Relaxed structures: Fm-3m NaBr(100) on P-4m2 InGaAs2(001) [zincblende (100)]

2 cells of NaBr(100) on 2 of InGaAs2(001), with [010] along [110]; the film is strained by −0.9% and −0.9% in the plane and +0.6% along its normal. The learned potential PET-MAD placed the film on the substrate, for up to three pairs of terminations. DFT then relaxed up to 6 Å on each side of the interface, with the rest of the substrate held and the rest of the film rigid, and the same atoms of each slab alone.

The interface (16 As, 14 Br, 8 Ga, 8 In and 14 Na atoms), relaxed in r2SCAN+rVV10:
60
Lattice="4.1287 4.1287 0 -4.1287 4.1287 0 0 0 56" pbc="T T F"
In 0 0.005 7.116
As 0.001 2.473 7.365
As 0.002 5.793 7.367
Ga -2.065 2.064 8.816
Ga 2.063 2.063 8.817
As -2.076 4.127 10.214
As 2.077 4.128 10.212
In 0 0 11.811
In 0 4.129 11.811
As 0 2.064 13.413
As 0 6.193 13.413
Ga -2.064 2.064 14.775
Ga 2.064 2.064 14.775
As -2.064 4.129 16.138
As 2.064 4.129 16.138
In 0 0 17.74
In 0 4.129 17.74
As 0 2.064 19.342
As 0 6.193 19.342
Ga -2.064 2.064 20.704
Ga 2.064 2.064 20.704
As -2.064 4.129 22.067
As 2.064 4.129 22.067
In 0 0 23.669
In 0 4.129 23.669
As -0.001 2.079 25.26
As -0.001 6.179 25.26
Ga 2.063 2.064 26.64
Ga 2.063 6.193 26.64
As -2.449 4.128 28.06
As 2.447 4.128 28.061
In -0.001 4.128 28.572
Br -0.001 2.216 31.095
Na -2.264 4.128 31.12
Na 2.262 4.128 31.121
Br -0.001 6.039 31.094
Na -0.001 2.114 34.06
Br -2.111 4.126 34.058
Br 2.109 4.126 34.058
Na -0.001 6.139 34.059
Br -0.001 2.062 37.018
Na -2.065 4.127 37.018
Na 2.063 4.127 37.018
Br -0.001 6.191 37.018
Na -0.001 2.062 39.98
Br -2.065 4.127 39.98
Br 2.063 4.127 39.98
Na -0.001 6.191 39.98
Br -0.001 2.062 42.942
Na -2.065 4.127 42.942
Na 2.063 4.127 42.942
Br -0.001 6.191 42.942
Na 0.007 2.064 45.922
Br -2.065 4.123 45.884
Br 2.064 4.123 45.884
Na 0.007 6.193 45.922
Na -2.062 4.123 48.792
Na 2.066 4.123 48.792
Br 0.001 2.057 48.927
Br 0.001 6.186 48.927

The strained slab of Fm-3m NaBr(100) alone (14 Br and 14 Na atoms), relaxed in r2SCAN+rVV10:
28
Lattice="4.1287 4.1287 0 -4.1287 4.1287 0 0 0 32" pbc="T T F"
Br 0.004 2.051 7.057
Br 0.005 6.186 7.056
Na -2.06 4.12 7.194
Na 2.072 4.12 7.194
Na 0.001 2.057 10.046
Na 0.002 6.186 10.046
Br -2.06 4.121 10.096
Br 2.062 4.12 10.094
Br 0 2.061 13.035
Na -2.064 4.125 13.035
Na 2.065 4.125 13.035
Br 0 6.189 13.035
Na 0 2.061 15.996
Br -2.064 4.125 15.996
Br 2.065 4.125 15.996
Na 0 6.189 15.996
Br 0 2.061 18.958
Na -2.064 4.125 18.958
Na 2.065 4.125 18.958
Br 0 6.189 18.958
Na 0.008 2.062 21.939
Br -2.064 4.122 21.901
Br 2.065 4.122 21.901
Na 0.008 6.191 21.939
Na -2.061 4.121 24.809
Na 2.067 4.121 24.809
Br 0.002 2.055 24.944
Br 0.002 6.184 24.944

The interface (16 As, 14 Br, 8 Ga, 8 In and 14 Na atoms), relaxed in r2SCAN+rVV10:
60
Lattice="4.1287 4.1287 0 -4.1287 4.1287 0 0 0 56" pbc="T T F"
As -2.066 3.893 7.099
As 2.061 4.356 7.097
Ga -2.064 6.188 7.066
In -0.003 4.122 8.789
In -0.003 8.253 8.786
As -0.003 2.058 10.407
As 0.005 6.189 10.407
Ga -2.064 2.064 11.76
Ga 2.064 2.064 11.76
As -2.064 4.129 13.123
As 2.064 4.129 13.123
In 0 0 14.724
In 0 4.129 14.724
As 0 2.064 16.326
As 0 6.193 16.326
Ga -2.064 2.064 17.689
Ga 2.064 2.064 17.689
As -2.064 4.129 19.052
As 2.064 4.129 19.052
In 0 0 20.654
In 0 4.129 20.654
As 0 2.064 22.255
As 0 6.193 22.255
Ga -2.064 2.064 23.618
Ga 2.064 2.064 23.618
As -2.064 4.129 24.97
As 2.064 4.128 24.969
In 0 0 26.573
In 0 4.129 26.573
As 0.235 2.064 28.226
As -0.236 6.193 28.226
Ga -2.065 2.065 28.557
Br -2.064 4.001 31.124
Br 2.065 4.256 31.124
Na 0.144 2.064 31.237
Na -0.143 6.193 31.237
Br 0.041 2.066 34.134
Na -2.062 4.086 34.115
Na 2.067 4.174 34.114
Br -0.036 6.194 34.134
Na 0.003 2.065 37.087
Br -2.062 4.13 37.087
Br 2.067 4.13 37.087
Na 0.003 6.194 37.087
Br 0.003 2.065 40.048
Na -2.062 4.13 40.048
Na 2.067 4.13 40.048
Br 0.003 6.194 40.048
Na 0.003 2.065 43.01
Br -2.062 4.13 43.01
Br 2.067 4.13 43.01
Na 0.003 6.194 43.01
Br 0.003 2.062 45.952
Na -2.054 4.131 45.99
Na 2.075 4.131 45.99
Br 0.003 6.191 45.952
Na 0.005 2.062 48.861
Na 0.005 6.19 48.861
Br -2.06 4.124 48.995
Br 2.069 4.124 48.995
